Relaxed surfaces of Mn2FeGe5 (P-4n2)

Miller indices refer to the conventional cell with roughly a = 5.7 Å, c = 13.7 Å. A slab's termination, or an adsorbate's site, needn't be the most stable one. Unless it was free, the lattice is the bulk crystal's, which may come from another functional.

A (001) slab with N added as an adsorbate (8 Fe, 40 Ge, 16 Mn and 1 N atoms, net moment 6.1 μB), relaxed in RPBE with the first 49 atoms held:
65
Lattice="8.1486 0 0 0 8.1486 0 0 0 28.2244" pbc="T T F"
Ge 6.164 0.737 5.743
Ge 6.058 3.337 5.743
Mn 6.111 6.111 6.193
Ge 3.996 1.6 7.033
Ge 0.078 2.474 7.033
Mn 4.068 4.197 7.058
Ge 0.175 5.399 7.073
Ge 3.899 6.824 7.073
Mn 0.006 8.026 7.058
Fe 6.111 2.037 8.198
Fe 2.037 6.111 8.274
Ge 1.866 0.47 8.54
Ge 2.208 3.604 8.54
Ge 6.037 4.637 8.5
Ge 6.186 7.586 8.5
Mn 4.054 0.034 9.399
Mn 0.02 4.041 9.399
Ge 7.72 1.666 9.985
Ge 4.503 2.409 9.985
Ge 3.693 5.758 10.014
Ge 0.381 6.465 10.014
Fe 2.037 2.037 10.534
Fe 6.111 6.111 10.607
Ge 1.484 4.225 11.448
Ge 2.591 7.998 11.448
Ge 5.542 0.158 11.45
Ge 6.681 3.916 11.45
Mn 8.139 0.009 11.747
Mn 4.084 4.066 11.747
Ge 0.6 2.039 12.859
Ge 3.474 2.035 12.859
Mn 6.111 2.037 12.862
Mn 2.037 6.111 12.862
Ge 4.674 6.109 12.865
Ge 7.549 6.114 12.865
Mn 0.01 4.083 13.977
Mn 4.065 8.14 13.977
Ge 6.665 0.151 14.276
Ge 5.558 3.924 14.276
Ge 2.606 4.233 14.274
Ge 1.468 7.99 14.274
Fe 2.037 2.037 15.117
Fe 6.111 6.111 15.19
Ge 4.455 1.684 15.711
Ge 7.767 2.391 15.711
Ge 0.429 5.74 15.739
Ge 3.646 6.483 15.739
Mn 4.095 4.108 16.325
Mn 8.128 8.115 16.325
Ge 2.134 0.542 17.222
Ge 1.953 3.48 17.172
Ge 6.303 4.546 17.159
Ge 5.888 7.731 17.185
Fe 6.124 2.056 17.451
Fe 2.021 6.056 17.573
Ge 8.018 1.417 18.647
Ge 4.245 2.841 18.587
Mn 0.055 3.986 18.607
Ge 4.196 5.663 18.643
Ge 7.979 6.552 18.565
Mn 4.029 0.148 18.832
Mn 2.142 1.961 19.571
Ge 2.12 4.622 19.921
N 2.844 0.397 20.281
Ge 1.6 7.146 20.423

A (001) slab (8 Fe, 40 Ge and 16 Mn atoms, net moment 7.1 μB), relaxed in RPBE with the first 49 atoms held:
64
Lattice="8.1486 0 0 0 8.1486 0 0 0 28.2244" pbc="T T F"
Ge 6.164 0.737 5.743
Ge 6.058 3.337 5.743
Mn 6.111 6.111 6.193
Ge 3.996 1.6 7.033
Ge 0.078 2.474 7.033
Mn 4.068 4.197 7.058
Ge 0.175 5.399 7.073
Ge 3.899 6.824 7.073
Mn 0.006 8.026 7.058
Fe 6.111 2.037 8.198
Fe 2.037 6.111 8.274
Ge 1.866 0.47 8.54
Ge 2.208 3.604 8.54
Ge 6.037 4.637 8.5
Ge 6.186 7.586 8.5
Mn 4.054 0.034 9.399
Mn 0.02 4.041 9.399
Ge 7.72 1.666 9.985
Ge 4.503 2.409 9.985
Ge 3.693 5.758 10.014
Ge 0.381 6.465 10.014
Fe 2.037 2.037 10.534
Fe 6.111 6.111 10.607
Ge 1.484 4.225 11.448
Ge 2.591 7.998 11.448
Ge 5.542 0.158 11.45
Ge 6.681 3.916 11.45
Mn 8.139 0.009 11.747
Mn 4.084 4.066 11.747
Ge 0.6 2.039 12.859
Ge 3.474 2.035 12.859
Mn 6.111 2.037 12.862
Mn 2.037 6.111 12.862
Ge 4.674 6.109 12.865
Ge 7.549 6.114 12.865
Mn 0.01 4.083 13.977
Mn 4.065 8.14 13.977
Ge 6.665 0.151 14.276
Ge 5.558 3.924 14.276
Ge 2.606 4.233 14.274
Ge 1.468 7.99 14.274
Fe 2.037 2.037 15.117
Fe 6.111 6.111 15.19
Ge 4.455 1.684 15.711
Ge 7.767 2.391 15.711
Ge 0.429 5.74 15.739
Ge 3.646 6.483 15.739
Mn 4.095 4.108 16.325
Mn 8.128 8.115 16.325
Ge 2.111 0.564 17.223
Ge 1.963 3.514 17.227
Ge 6.283 4.542 17.18
Ge 5.944 7.674 17.192
Fe 6.112 2.035 17.452
Fe 2.035 6.111 17.526
Mn 4.077 0.124 18.667
Ge 7.975 1.332 18.653
Ge 4.253 2.752 18.653
Mn 8.141 3.954 18.666
Ge 4.149 5.675 18.692
Ge 8.067 6.543 18.689
Mn 2.041 2.041 19.533
Ge 1.979 4.814 19.981
Ge 2.079 7.416 19.977
